Relaxed structures from a DFT study of the reaction In-O-H* + HfCl4 → In-O-HfCl3* + HCl (next cycle's ligand exchange; following O-H* + InMe3 → O-InMe2* + CH4 and then O-InMe2* + H2O → O-InMe(OH)* + CH4 and then O-InMe(OH)* + H2O → O-In(OH)2* + CH4; the grafted In is bonded to one O and one OH of the surface) on α-cristobalite SiO2(101) with 4.9 single silanols per nm²

They can include metastable forms and reference structures, such as a clean host or a free molecule. Learned potentials proposed many of the starting structures, and made any amorphous part.

A slab (Cl4H17HfInO66Si32), relaxed in r2SCAN+rVV10 with the first 40 atoms held:
121
Lattice="12.8567 0 0 -2.0524 12.6918 0 0 0 27.5" pbc="T T F"
H 7.08 2.814 6
H 3.353 5.987 6
H -0.375 9.16 6
H 8.755 12.333 6
H 1.73 0.184 6.474
H 10.859 3.357 6.474
H 7.132 6.53 6.474
H 3.405 9.703 6.474
O 5.86 1.102 7.332
O 2.133 4.275 7.332
O 11.262 7.448 7.332
O 7.535 10.621 7.332
Si 6.589 2.542 7.355
Si 2.862 5.715 7.355
Si -0.866 8.888 7.355
Si 8.264 12.061 7.355
Si 2.254 0.294 7.843
O 9.266 0.518 7.774
Si 11.383 3.467 7.843
O 5.539 3.691 7.774
Si 7.656 6.64 7.843
O 1.812 6.864 7.774
Si 3.929 9.813 7.843
O 10.942 10.037 7.774
O 0 2.816 7.898
O 9.129 5.989 7.898
O 5.402 9.162 7.898
O 1.675 12.335 7.898
Si 5.232 0.017 8.345
O 2.383 1.84 8.29
Si 1.505 3.19 8.345
O 11.512 5.013 8.29
Si 10.634 6.363 8.345
O 7.785 8.186 8.29
Si 6.907 9.536 8.345
O 4.058 11.358 8.29
O 7.806 2.577 8.414
O 4.078 5.75 8.414
O 0.351 8.923 8.414
O 9.48 12.096 8.414
Si 9.101 1.719 8.848
Si 10.778 11.238 8.85
O 10.408 2.668 8.866
Si 5.378 4.895 8.854
O 6.683 5.846 8.863
Si 1.648 8.069 8.853
O 2.958 9.014 8.864
O -0.775 12.193 8.864
O 5.305 0.682 9.809
O 10.653 6.963 9.848
O 6.94 10.137 9.842
O 1.548 3.777 9.851
O 8.863 1.139 10.336
O 10.56 10.66 10.337
O 5.176 4.357 10.363
O 1.425 7.531 10.36
O 1.842 11.575 11.063
Si 4.615 0.32 11.212
O 0.026 2.156 11.278
Si 0.886 3.523 11.299
O 9.238 5.267 11.275
Si 10.018 6.688 11.309
O 5.588 8.391 11.287
Si 6.339 9.823 11.301
O 3.543 1.474 11.573
O -0.057 4.779 11.647
O 9.012 7.892 11.687
O 5.276 11.001 11.653
Si 9.399 1.297 11.853
Si 5.666 4.492 11.902
Si 1.942 7.717 11.883
Si -1.753 10.849 11.851
O 10.854 0.632 11.996
O 3.401 7.052 12.04
O -0.27 10.233 11.975
O 7.137 3.862 12.079
O 9.517 2.845 12.294
O 2.088 9.264 12.328
Si 1.256 10.659 12.288
O -1.645 12.411 12.251
O 5.77 0.336 12.357
Si 12.372 1.057 12.364
O 2.036 3.434 12.444
Si 8.676 4.228 12.391
O 5.728 6.022 12.416
O 11.176 6.651 12.439
Si 4.923 7.427 12.419
O 7.501 9.881 12.417
Si 3.39 2.608 12.711
Si 5.051 12.196 12.698
O 8.362 0.495 12.817
O 4.63 3.614 12.785
Si -0.307 5.888 12.801
Si 8.842 9.05 12.818
O 10.106 10.052 12.83
O 0.92 6.935 12.863
O 1.442 11.54 13.614
O 5.081 8.205 13.832
O 12.546 1.597 13.875
O 8.774 4.872 13.873
H 3.073 0.807 13.958
O 3.303 1.746 14.134
H 12.324 2.499 14.119
H 9.64 5.062 14.249
O -0.544 5.156 14.233
O 4.714 11.53 14.184
O 8.728 8.444 14.308
H 4.348 8.415 14.437
H 5.162 10.7 14.407
H 8.03 7.81 14.491
H 0.209 4.955 14.801
In 2.63 11.435 15.257
H 6.139 1.009 15.591
O 3.38 9.616 15.668
O 5.28 0.668 15.862
Cl 5.288 3.76 15.866
Cl 1.715 3.3 16.28
Hf 3.758 2.068 16.403
H 3.044 9.206 16.47
Cl 0.642 12.38 16.533
Cl 4.033 2.075 18.711

A slab (Cl4H17HfInO66Si32), relaxed in r2SCAN+rVV10 with the first 40 atoms held:
121
Lattice="12.8567 0 0 -2.0524 12.6918 0 0 0 27.5" pbc="T T F"
H 7.08 2.814 6
H 3.353 5.987 6
H -0.375 9.16 6
H 8.755 12.333 6
H 1.73 0.184 6.474
H 10.859 3.357 6.474
H 7.132 6.53 6.474
H 3.405 9.703 6.474
O 5.86 1.102 7.332
O 2.133 4.275 7.332
O 11.262 7.448 7.332
O 7.535 10.621 7.332
Si 6.589 2.542 7.355
Si 2.862 5.715 7.355
Si -0.866 8.888 7.355
Si 8.264 12.061 7.355
Si 2.254 0.294 7.843
O 9.266 0.518 7.774
Si 11.383 3.467 7.843
O 5.539 3.691 7.774
Si 7.656 6.64 7.843
O 1.812 6.864 7.774
Si 3.929 9.813 7.843
O 10.942 10.037 7.774
O 0 2.816 7.898
O 9.129 5.989 7.898
O 5.402 9.162 7.898
O 1.675 12.335 7.898
Si 5.232 0.017 8.345
O 2.383 1.84 8.29
Si 1.505 3.19 8.345
O 11.512 5.013 8.29
Si 10.634 6.363 8.345
O 7.785 8.186 8.29
Si 6.907 9.536 8.345
O 4.058 11.358 8.29
O 7.806 2.577 8.414
O 4.078 5.75 8.414
O 0.351 8.923 8.414
O 9.48 12.096 8.414
Si 9.1 1.718 8.848
Si 10.778 11.239 8.85
O 10.408 2.667 8.867
Si 5.379 4.896 8.857
O 6.684 5.846 8.863
Si 1.647 8.068 8.854
O 2.958 9.012 8.865
O -0.773 12.192 8.864
O 5.328 0.676 9.809
O 10.646 6.982 9.835
O 6.949 10.132 9.843
O 1.534 3.772 9.86
O 8.857 1.128 10.332
O 10.557 10.678 10.343
O 5.185 4.364 10.372
O 1.412 7.533 10.359
O 1.857 11.55 11.035
Si 4.629 0.295 11.2
O 0.055 2.112 11.272
Si 0.886 3.496 11.315
O 9.268 5.26 11.264
Si 10.022 6.696 11.295
O 5.614 8.363 11.278
Si 6.35 9.803 11.3
O 3.552 1.445 11.548
O 5.273 10.972 11.646
O -0.058 4.736 11.71
O 8.991 7.877 11.681
Si 9.392 1.283 11.85
Si 5.665 4.489 11.917
Si 1.931 7.703 11.883
Si 11.098 10.851 11.858
O 10.85 0.622 11.986
O 3.399 7.054 12.012
O -0.272 10.238 11.97
O 7.151 3.899 12.103
O 9.502 2.83 12.284
O 2.073 9.252 12.34
Si 1.257 10.652 12.266
O -1.644 12.405 12.294
O 5.77 0.305 12.359
Si 12.358 1.05 12.374
Si 8.702 4.232 12.39
O 11.204 6.707 12.393
Si 4.914 7.43 12.415
O 7.504 9.875 12.423
O 2.047 3.39 12.456
O 5.693 6.011 12.458
Si 3.404 2.563 12.702
Si 5.055 12.165 12.693
O 8.36 0.469 12.812
O 4.649 3.563 12.782
Si -0.329 5.891 12.815
Si 8.842 9.033 12.817
O 10.101 10.042 12.828
O 0.928 6.907 12.865
O 1.463 11.557 13.58
O 12.336 1.709 13.845
O 5.045 8.264 13.797
H 3.211 0.683 13.86
O 8.863 4.89 13.863
O 3.291 1.644 14.094
H 9.752 4.947 14.235
O 4.723 11.473 14.176
O -0.678 5.263 14.268
O 8.735 8.415 14.302
H 5.167 10.627 14.348
H 0.24 1.754 14.437
H 8.253 7.594 14.428
H 4.323 8.423 14.434
H -0.087 4.623 14.677
In 2.646 11.328 15.222
H 6.068 0.957 15.612
O 3.365 9.502 15.636
O 5.221 0.578 15.869
Cl 4.982 3.722 15.919
Cl 1.421 2.82 16.227
Hf 3.625 1.879 16.397
H 2.951 9.064 16.386
Cl 0.623 12.147 16.522
Cl 3.863 1.919 18.707

A slab (Cl3H16HfInO66Si32), relaxed in r2SCAN+rVV10 with the first 40 atoms held:
119
Lattice="12.8567 0 0 -2.0524 12.6918 0 0 0 27.5" pbc="T T F"
H 7.08 2.814 6
H 3.353 5.987 6
H -0.375 9.16 6
H 8.755 12.333 6
H 1.73 0.184 6.474
H 10.859 3.357 6.474
H 7.132 6.53 6.474
H 3.405 9.703 6.474
O 5.86 1.102 7.332
O 2.133 4.275 7.332
O 11.262 7.448 7.332
O 7.535 10.621 7.332
Si 6.589 2.542 7.355
Si 2.862 5.715 7.355
Si -0.866 8.888 7.355
Si 8.264 12.061 7.355
Si 2.254 0.294 7.843
O 9.266 0.518 7.774
Si 11.383 3.467 7.843
O 5.539 3.691 7.774
Si 7.656 6.64 7.843
O 1.812 6.864 7.774
Si 3.929 9.813 7.843
O 10.942 10.037 7.774
O 0 2.816 7.898
O 9.129 5.989 7.898
O 5.402 9.162 7.898
O 1.675 12.335 7.898
Si 5.232 0.017 8.345
O 2.383 1.84 8.29
Si 1.505 3.19 8.345
O 11.512 5.013 8.29
Si 10.634 6.363 8.345
O 7.785 8.186 8.29
Si 6.907 9.536 8.345
O 4.058 11.358 8.29
O 7.806 2.577 8.414
O 4.078 5.75 8.414
O 0.351 8.923 8.414
O 9.48 12.096 8.414
Si 10.774 11.235 8.849
Si 9.109 1.721 8.85
O 10.407 2.678 8.864
Si 5.377 4.891 8.853
O 6.677 5.851 8.865
Si 1.652 8.066 8.852
O 2.957 9.02 8.863
O -0.776 12.187 8.865
O 5.245 0.669 9.828
O 1.506 3.832 9.824
O 10.688 7.005 9.818
O 6.911 10.161 9.837
O 10.514 10.637 10.323
O 8.947 1.142 10.353
O 5.193 4.31 10.351
O 1.487 7.49 10.351
O 9.198 5.345 11.201
Si 9.999 6.753 11.246
O 1.745 11.671 11.177
Si 4.552 0.403 11.264
O 0.117 2.161 11.292
Si 0.878 3.591 11.291
Si 6.305 9.931 11.305
O 5.52 8.514 11.35
O 8.982 7.97 11.545
O -0.141 4.796 11.645
O 3.56 1.602 11.668
O 5.29 11.132 11.678
Si 11.077 10.816 11.83
Si 9.461 1.374 11.873
Si 5.687 4.479 11.884
Si 1.943 7.726 11.887
O -0.315 10.156 11.924
O 10.91 0.735 12.143
O 7.173 3.892 12.098
O 3.418 7.103 12.149
O 9.573 2.94 12.236
O -1.635 12.377 12.197
Si 8.711 4.3 12.345
O 5.794 6.051 12.273
O 2.088 9.288 12.253
Si 1.18 10.639 12.313
O 5.731 0.387 12.395
Si 12.474 1.074 12.397
O 2.068 3.638 12.378
O 11.13 6.753 12.397
Si 4.962 7.412 12.39
O 7.475 9.949 12.416
Si 8.793 9.054 12.735
Si 5.059 12.332 12.728
O 8.373 0.624 12.823
Si 3.349 2.748 12.813
O 4.671 3.689 12.847
Si -0.375 5.943 12.77
O 0.88 6.957 12.821
O 10.068 10.036 12.833
O 1.255 11.347 13.733
O 8.919 4.994 13.806
O -0.152 1.661 13.887
O 5.267 8.05 13.919
H 6.186 8.375 14.022
O 8.424 8.271 14.109
H 0.761 1.691 14.21
O 2.953 2.139 14.244
H 9.798 4.9 14.196
O -0.713 5.304 14.223
H 8.772 7.38 14.235
O 4.74 11.708 14.234
H -0.034 4.807 14.687
H 5.405 11.16 14.727
H 3.568 1.65 14.841
In 2.686 11.499 15.107
Cl 3.213 6.321 15.32
O 3.055 9.678 15.836
O 4.453 0.631 15.857
Hf 4.315 8.323 15.989
Cl 6.294 9.819 16.001
H 5.109 0.959 16.478
Cl 4.528 7.828 18.26

A slab (Cl3H16HfInO66Si32), relaxed in r2SCAN+rVV10 with the first 40 atoms held:
119
Lattice="12.8567 0 0 -2.0524 12.6918 0 0 0 27.5" pbc="T T F"
H 7.08 2.814 6
H 3.353 5.987 6
H -0.375 9.16 6
H 8.755 12.333 6
H 1.73 0.184 6.474
H 10.859 3.357 6.474
H 7.132 6.53 6.474
H 3.405 9.703 6.474
O 5.86 1.102 7.332
O 2.133 4.275 7.332
O 11.262 7.448 7.332
O 7.535 10.621 7.332
Si 6.589 2.542 7.355
Si 2.862 5.715 7.355
Si -0.866 8.888 7.355
Si 8.264 12.061 7.355
Si 2.254 0.294 7.843
O 9.266 0.518 7.774
Si 11.383 3.467 7.843
O 5.539 3.691 7.774
Si 7.656 6.64 7.843
O 1.812 6.864 7.774
Si 3.929 9.813 7.843
O 10.942 10.037 7.774
O 0 2.816 7.898
O 9.129 5.989 7.898
O 5.402 9.162 7.898
O 1.675 12.335 7.898
Si 5.232 0.017 8.345
O 2.383 1.84 8.29
Si 1.505 3.19 8.345
O 11.512 5.013 8.29
Si 10.634 6.363 8.345
O 7.785 8.186 8.29
Si 6.907 9.536 8.345
O 4.058 11.358 8.29
O 7.806 2.577 8.414
O 4.078 5.75 8.414
O 0.351 8.923 8.414
O 9.48 12.096 8.414
Si 9.109 1.719 8.849
Si 10.776 11.236 8.846
O 10.406 2.679 8.863
Si 5.375 4.889 8.852
O 6.676 5.85 8.866
Si 1.653 8.067 8.85
O 2.957 9.021 8.863
O -0.775 12.188 8.864
O 5.253 0.669 9.828
O 1.52 3.839 9.82
O 10.652 6.996 9.829
O 6.919 10.168 9.832
O 8.956 1.116 10.342
O 5.17 4.3 10.341
O 1.498 7.489 10.349
O 10.532 10.637 10.321
O 1.777 11.665 11.19
Si 4.574 0.401 11.268
O 0.121 2.18 11.28
Si 0.895 3.602 11.287
O 9.214 5.353 11.285
Si 10.012 6.758 11.29
Si 6.329 9.93 11.303
O 5.57 8.498 11.351
O -0.113 4.811 11.646
O 9.005 7.978 11.63
O 3.574 1.591 11.677
O 5.289 11.111 11.681
Si -1.738 10.843 11.816
Si 9.489 1.356 11.855
Si 5.702 4.447 11.863
Si 1.975 7.718 11.879
O -0.286 10.158 11.919
O 7.177 3.825 12.022
O 10.94 0.714 12.119
O 3.454 7.093 12.124
O 9.595 2.921 12.2
O 2.124 9.28 12.248
O -1.573 12.407 12.156
O 5.827 6.019 12.252
Si 1.212 10.626 12.317
O 5.758 0.387 12.397
Si 12.498 1.08 12.376
O 2.085 3.632 12.376
Si 8.697 4.255 12.364
O 11.178 6.769 12.404
Si 5.001 7.381 12.366
O 7.503 9.979 12.406
Si 5.085 12.325 12.719
O 8.411 0.598 12.813
Si 3.363 2.742 12.815
O 4.688 3.679 12.848
Si -0.338 5.948 12.781
O 0.925 6.955 12.828
Si 8.836 9.112 12.767
O 10.099 10.11 12.839
O 1.285 11.313 13.749
O -0.136 1.65 13.874
O 8.76 4.828 13.871
O 5.308 8.009 13.907
H 6.232 8.321 13.988
H 0.777 1.687 14.195
O 2.964 2.138 14.249
H 9.615 5.062 14.248
O -0.656 5.312 14.235
O 8.554 8.334 14.16
O 4.774 11.711 14.235
H 0.016 4.786 14.676
H 5.451 11.173 14.714
H 3.579 1.646 14.842
H 8.419 8.847 14.964
In 2.725 11.497 15.107
Cl 3.172 6.361 15.318
O 4.473 0.623 15.864
O 3.17 9.699 15.863
Hf 4.378 8.296 15.961
Cl 6.404 9.792 15.968
H 5.152 0.969 16.449
Cl 4.68 7.769 18.214

A slab (Cl3H16HfInO66Si32), relaxed in r2SCAN+rVV10 with the first 40 atoms held:
119
Lattice="12.8567 0 0 -2.0524 12.6918 0 0 0 27.5" pbc="T T F"
H 7.08 2.814 6
H 3.353 5.987 6
H -0.375 9.16 6
H 8.755 12.333 6
H 1.73 0.184 6.474
H 10.859 3.357 6.474
H 7.132 6.53 6.474
H 3.405 9.703 6.474
O 5.86 1.102 7.332
O 2.133 4.275 7.332
O 11.262 7.448 7.332
O 7.535 10.621 7.332
Si 6.589 2.542 7.355
Si 2.862 5.715 7.355
Si -0.866 8.888 7.355
Si 8.264 12.061 7.355
Si 2.254 0.294 7.843
O 9.266 0.518 7.774
Si 11.383 3.467 7.843
O 5.539 3.691 7.774
Si 7.656 6.64 7.843
O 1.812 6.864 7.774
Si 3.929 9.813 7.843
O 10.942 10.037 7.774
O 0 2.816 7.898
O 9.129 5.989 7.898
O 5.402 9.162 7.898
O 1.675 12.335 7.898
Si 5.232 0.017 8.345
O 2.383 1.84 8.29
Si 1.505 3.19 8.345
O 11.512 5.013 8.29
Si 10.634 6.363 8.345
O 7.785 8.186 8.29
Si 6.907 9.536 8.345
O 4.058 11.358 8.29
O 7.806 2.577 8.414
O 4.078 5.75 8.414
O 0.351 8.923 8.414
O 9.48 12.096 8.414
Si 9.103 1.72 8.845
O 10.409 2.67 8.866
Si 5.377 4.895 8.86
O 6.683 5.844 8.863
Si 1.646 8.066 8.857
O 2.957 9.013 8.865
Si 10.777 11.24 8.851
O -0.772 12.191 8.864
O 5.31 0.641 9.829
O 1.554 3.794 9.843
O 10.64 6.994 9.83
O 6.96 10.133 9.841
O 8.87 1.136 10.333
O 5.179 4.361 10.374
O 1.407 7.528 10.362
O 10.548 10.698 10.351
O 1.802 11.569 11.125
Si 4.607 0.3 11.231
O 0.066 2.126 11.219
Si 0.893 3.516 11.287
O 9.251 5.287 11.259
Si 10.01 6.72 11.289
O 5.568 8.384 11.25
Si 6.325 9.813 11.283
O 3.564 1.482 11.57
O -0.09 4.738 11.646
O 5.269 11.008 11.601
O 8.984 7.909 11.669
Si 9.4 1.313 11.849
Si 5.657 4.5 11.92
Si 1.905 7.688 11.895
Si 11.065 10.87 11.875
O 10.861 0.663 12.008
O 3.379 7.053 12.031
O -0.321 10.229 12.008
O 7.144 3.911 12.102
O 9.503 2.86 12.277
Si 1.205 10.633 12.33
O -1.658 12.424 12.319
O 5.749 0.286 12.398
Si 12.381 1.095 12.351
O 2.05 3.443 12.427
Si 8.692 4.258 12.387
O 5.694 6.032 12.434
O 11.194 6.727 12.384
Si 4.899 7.442 12.4
O 2.033 9.237 12.354
O 7.453 9.868 12.434
Si 3.39 2.602 12.724
Si 5.068 12.182 12.674
O 8.363 0.492 12.8
O 4.651 3.588 12.809
Si -0.359 5.863 12.782
Si 8.808 9.047 12.818
O 10.042 10.086 12.836
O 0.9 6.876 12.864
O 1.386 11.468 13.694
O 12.502 1.876 13.767
O 5.049 8.289 13.774
H 3.102 0.732 13.875
O 8.853 4.918 13.858
O 3.219 1.683 14.102
O 4.8 11.42 14.144
H 9.746 5.013 14.212
O -0.706 5.141 14.194
H 5.247 10.559 14.238
H -0.406 4.232 14.31
O 8.718 8.417 14.298
H 8.201 7.618 14.432
H 4.342 8.392 14.444
H 0.059 1.442 14.531
In 2.811 11.247 15.132
O 3.334 9.365 15.561
Cl 4.027 3.907 16.003
O 4.664 0.266 16.108
Cl 1.216 0.771 16.276
Hf 3.434 1.657 16.443
H 2.987 8.997 16.378
Cl 3.521 1.742 18.777

A slab (Cl3H16HfInO66Si32), relaxed in r2SCAN+rVV10 with the first 40 atoms held:
119
Lattice="12.8567 0 0 -2.0524 12.6918 0 0 0 27.5" pbc="T T F"
H 7.08 2.814 6
H 3.353 5.987 6
H -0.375 9.16 6
H 8.755 12.333 6
H 1.73 0.184 6.474
H 10.859 3.357 6.474
H 7.132 6.53 6.474
H 3.405 9.703 6.474
O 5.86 1.102 7.332
O 2.133 4.275 7.332
O 11.262 7.448 7.332
O 7.535 10.621 7.332
Si 6.589 2.542 7.355
Si 2.862 5.715 7.355
Si -0.866 8.888 7.355
Si 8.264 12.061 7.355
Si 2.254 0.294 7.843
O 9.266 0.518 7.774
Si 11.383 3.467 7.843
O 5.539 3.691 7.774
Si 7.656 6.64 7.843
O 1.812 6.864 7.774
Si 3.929 9.813 7.843
O 10.942 10.037 7.774
O 0 2.816 7.898
O 9.129 5.989 7.898
O 5.402 9.162 7.898
O 1.675 12.335 7.898
Si 5.232 0.017 8.345
O 2.383 1.84 8.29
Si 1.505 3.19 8.345
O 11.512 5.013 8.29
Si 10.634 6.363 8.345
O 7.785 8.186 8.29
Si 6.907 9.536 8.345
O 4.058 11.358 8.29
O 7.806 2.577 8.414
O 4.078 5.75 8.414
O 0.351 8.923 8.414
O 9.48 12.096 8.414
Si 9.11 1.722 8.846
Si 1.653 8.067 8.847
Si 10.775 11.235 8.848
O 10.407 2.68 8.864
Si 5.377 4.891 8.854
O 6.677 5.851 8.864
O 2.956 9.022 8.863
O -0.776 12.187 8.864
O 5.256 0.665 9.831
O 1.51 3.832 9.825
O 10.664 7.006 9.824
O 6.917 10.151 9.836
O 8.954 1.131 10.343
O 1.488 7.476 10.337
O 10.523 10.636 10.323
O 5.191 4.309 10.35
O 9.181 5.37 11.232
O 1.747 11.692 11.202
Si 4.565 0.416 11.27
O 0.124 2.18 11.308
Si 0.893 3.606 11.3
Si 9.996 6.767 11.269
Si 6.317 9.942 11.308
O 5.54 8.53 11.406
O 8.994 7.991 11.604
O 5.299 11.156 11.638
O 3.581 1.622 11.665
O -0.116 4.818 11.656
Si 11.102 10.828 11.824
Si 9.486 1.379 11.853
Si 5.7 4.481 11.879
Si 1.968 7.727 11.861
O -0.296 10.154 11.918
O 10.928 0.727 12.124
O 7.179 3.869 12.077
O 3.434 7.09 12.117
O 9.6 2.947 12.197
O 2.127 9.293 12.201
O -1.601 12.392 12.172
Si 8.712 4.288 12.348
O 5.82 6.052 12.261
Si 1.201 10.626 12.312
O 5.745 0.395 12.408
Si 12.489 1.076 12.395
O 2.085 3.644 12.386
O 11.139 6.748 12.409
Si 4.971 7.404 12.42
O 7.499 10.02 12.403
Si 5.086 12.35 12.692
O 8.394 0.643 12.811
Si 3.368 2.758 12.819
Si -0.347 5.968 12.78
O 0.892 7.001 12.812
Si 8.799 9.113 12.756
O 10.094 10.07 12.844
O 4.686 3.701 12.855
O 8.895 4.922 13.833
O 1.283 11.271 13.762
O -0.166 1.63 13.898
O 5.187 7.965 13.976
H 0.742 1.708 14.225
O 2.981 2.129 14.245
H 9.762 4.82 14.244
H 6.127 8.04 14.235
O 8.378 8.428 14.166
O 4.817 11.685 14.203
O -0.625 5.347 14.251
H 8.858 7.665 14.501
H 5.447 11.033 14.535
H 3.59 1.602 14.812
H 0.131 5.079 14.781
In 2.757 11.393 15.093
Cl 3.01 6.022 15.179
O 3.402 9.619 15.705
O 4.497 0.53 15.82
Hf 4.056 7.921 16.15
H 5.119 0.858 16.474
Cl 6.346 8.035 16.747
Cl 3.173 7.687 18.301

A slab (Cl3H16HfInO66Si32), relaxed in r2SCAN+rVV10 with the first 40 atoms held:
119
Lattice="12.8567 0 0 -2.0524 12.6918 0 0 0 27.5" pbc="T T F"
H 7.08 2.814 6
H 3.353 5.987 6
H -0.375 9.16 6
H 8.755 12.333 6
H 1.73 0.184 6.474
H 10.859 3.357 6.474
H 7.132 6.53 6.474
H 3.405 9.703 6.474
O 5.86 1.102 7.332
O 2.133 4.275 7.332
O 11.262 7.448 7.332
O 7.535 10.621 7.332
Si 6.589 2.542 7.355
Si 2.862 5.715 7.355
Si -0.866 8.888 7.355
Si 8.264 12.061 7.355
Si 2.254 0.294 7.843
O 9.266 0.518 7.774
Si 11.383 3.467 7.843
O 5.539 3.691 7.774
Si 7.656 6.64 7.843
O 1.812 6.864 7.774
Si 3.929 9.813 7.843
O 10.942 10.037 7.774
O 0 2.816 7.898
O 9.129 5.989 7.898
O 5.402 9.162 7.898
O 1.675 12.335 7.898
Si 5.232 0.017 8.345
O 2.383 1.84 8.29
Si 1.505 3.19 8.345
O 11.512 5.013 8.29
Si 10.634 6.363 8.345
O 7.785 8.186 8.29
Si 6.907 9.536 8.345
O 4.058 11.358 8.29
O 7.806 2.577 8.414
O 4.078 5.75 8.414
O 0.351 8.923 8.414
O 9.48 12.096 8.414
Si 9.103 1.72 8.846
O 10.409 2.67 8.866
Si 5.377 4.895 8.861
O 6.683 5.844 8.863
Si 1.646 8.066 8.857
O 2.957 9.013 8.865
Si 10.777 11.24 8.851
O -0.772 12.191 8.864
O 5.309 0.641 9.829
O 1.553 3.795 9.843
O 10.642 6.995 9.829
O 6.959 10.132 9.841
O 8.87 1.138 10.334
O 5.179 4.362 10.376
O 1.405 7.529 10.362
O 10.548 10.698 10.351
O 1.8 11.569 11.125
Si 4.606 0.3 11.231
O 0.065 2.127 11.221
Si 0.892 3.517 11.287
O 9.251 5.286 11.252
Si 10.009 6.719 11.286
O 5.566 8.385 11.25
Si 6.325 9.812 11.284
O 3.563 1.483 11.568
O -0.09 4.739 11.646
O 5.27 11.009 11.602
O 8.982 7.907 11.664
Si 9.398 1.315 11.851
Si 5.656 4.502 11.922
Si 1.903 7.688 11.895
Si 11.063 10.869 11.876
O 10.86 0.666 12.012
O 3.376 7.052 12.031
O -0.323 10.229 12.011
O 7.144 3.917 12.107
O 9.501 2.863 12.28
Si 1.203 10.634 12.33
O -1.661 12.424 12.32
O 5.747 0.285 12.398
Si 12.381 1.096 12.354
O 2.05 3.446 12.426
Si 8.692 4.262 12.386
O 5.69 6.034 12.437
O 11.191 6.727 12.384
Si 4.895 7.444 12.401
O 2.031 9.238 12.354
O 7.453 9.866 12.435
Si 3.389 2.603 12.723
Si 5.067 12.183 12.674
O 8.36 0.494 12.8
O 4.651 3.587 12.81
Si -0.361 5.864 12.781
Si 8.807 9.042 12.816
O 10.039 10.084 12.835
O 0.897 6.878 12.865
O 1.386 11.47 13.694
O 12.506 1.876 13.769
O 5.042 8.296 13.771
H 3.103 0.729 13.871
O 8.862 4.931 13.853
O 3.213 1.68 14.099
O 4.799 11.422 14.145
H 9.758 5.011 14.205
O -0.714 5.143 14.192
H 5.245 10.561 14.241
H -0.401 4.24 14.318
O 8.716 8.403 14.292
H 8.255 7.568 14.408
H 4.338 8.393 14.445
H 0.058 1.437 14.534
In 2.81 11.253 15.133
O 3.335 9.374 15.571
Cl 3.984 3.915 15.996
O 4.663 0.274 16.106
Cl 1.213 0.75 16.272
Hf 3.422 1.657 16.439
H 2.985 9.009 16.388
Cl 3.508 1.746 18.773
